Relaxed crystal structures

K2NaPuF8 (I4/mmm), relaxed in r2SCAN:
{"group": "I4/mmm", "cell": {"a": 5.555, "c": 12.048}, "sites": [["K", "4d", 0, 0.5, 0.25], ["Na", "2a", 0, 0, 0], ["Pu", "2b", 0, 0, 0.5], ["F", "16m", 0.2274, 0.2274, 0.3964]]}

Na3UF8 (I4/mmm), relaxed in r2SCAN:
{"group": "I4/mmm", "cell": {"a": 5.403, "c": 10.791}, "sites": [["Na", "4d", 0, 0.5, 0.25], ["Na", "2a", 0, 0, 0], ["U", "2b", 0, 0, 0.5], ["F", "16m", 0.2342, 0.2342, 0.3825]]}

NaGa4 (I4/mmm), relaxed in HSE06:
{"group": "I4/mmm", "cell": {"a": 4.234, "c": 11.233}, "sites": [["Na", "2a", 0, 0, 0], ["Ga", "4d", 0, 0.5, 0.25], ["Ga", "4e", 0, 0, 0.3894]]}

NaPd8 (I4/mmm), relaxed in r2SCAN:
{"group": "I4/mmm", "cell": {"a": 8.346, "c": 3.927}, "sites": [["Na", "2a", 0, 0, 0], ["Pd", "8h", 0.3321, 0.3321, 0], ["Pd", "8i", 0.3338, 0, 0]]}

NaPt7Zn4 (I4/mmm), relaxed in r2SCAN:
{"group": "I4/mmm", "cell": {"a": 4.043, "c": 21.481}, "sites": [["Na", "2a", 0, 0, 0], ["Pt", "2b", 0, 0, 0.5], ["Pt", "8g", 0, 0.5, 0.0919], ["Pt", "4d", 0, 0.5, 0.25], ["Zn", "4e", 0, 0, 0.1686], ["Zn", "4e", 0, 0, 0.3297]]}

NaPt6Zn4In (I4/mmm), relaxed in r2SCAN:
{"group": "I4/mmm", "cell": {"a": 4.109, "c": 21.352}, "sites": [["Na", "2a", 0, 0, 0], ["In", "2b", 0, 0, 0.5], ["Pt", "8g", 0, 0.5, 0.0939], ["Pt", "4d", 0, 0.5, 0.25], ["Zn", "4e", 0, 0, 0.1704], ["Zn", "4e", 0, 0, 0.3286]]}

NaPt6Zn5 (I4/mmm), relaxed in r2SCAN:
{"group": "I4/mmm", "cell": {"a": 4.048, "c": 21.27}, "sites": [["Na", "2a", 0, 0, 0], ["Zn", "2b", 0, 0, 0.5], ["Pt", "8g", 0, 0.5, 0.0897], ["Pt", "4d", 0, 0.5, 0.25], ["Zn", "4e", 0, 0, 0.1681], ["Zn", "4e", 0, 0, 0.3312]]}

NaRh6Zn4Sn (I4/mmm), relaxed in r2SCAN:
{"group": "I4/mmm", "cell": {"a": 4.305, "c": 18.337}, "sites": [["Na", "2a", 0, 0, 0], ["Sn", "2b", 0, 0, 0.5], ["Rh", "8g", 0, 0.5, 0.0917], ["Rh", "4d", 0, 0.5, 0.25], ["Zn", "4e", 0, 0, 0.1693], ["Zn", "4e", 0, 0, 0.3275]]}

NaPt6Zn4In (P4/mmm), relaxed in r2SCAN:
{"group": "P4/mmm", "cell": {"a": 4.124, "c": 10.593}, "sites": [["Na", "1a", 0, 0, 0], ["In", "1c", 0.5, 0.5, 0], ["Pt", "4i", 0, 0.5, 0.1884], ["Pt", "2e", 0, 0.5, 0.5], ["Zn", "2g", 0, 0, 0.3409], ["Zn", "2h", 0.5, 0.5, 0.3431]]}

NaPt6Zn4In (Cmmm), relaxed in r2SCAN:
{"group": "Cmmm", "cell": {"a": 5.789, "b": 7.056, "c": 8.853}, "sites": [["Na", "2a", 0, 0, 0], ["In", "2b", 0.5, 0, 0], ["Pt", "8m", 0.25, 0.25, 0.1845], ["Pt", "4f", 0.25, 0.25, 0.5], ["Zn", "4k", 0, 0, 0.3381], ["Zn", "4l", 0, 0.5, 0.342]]}
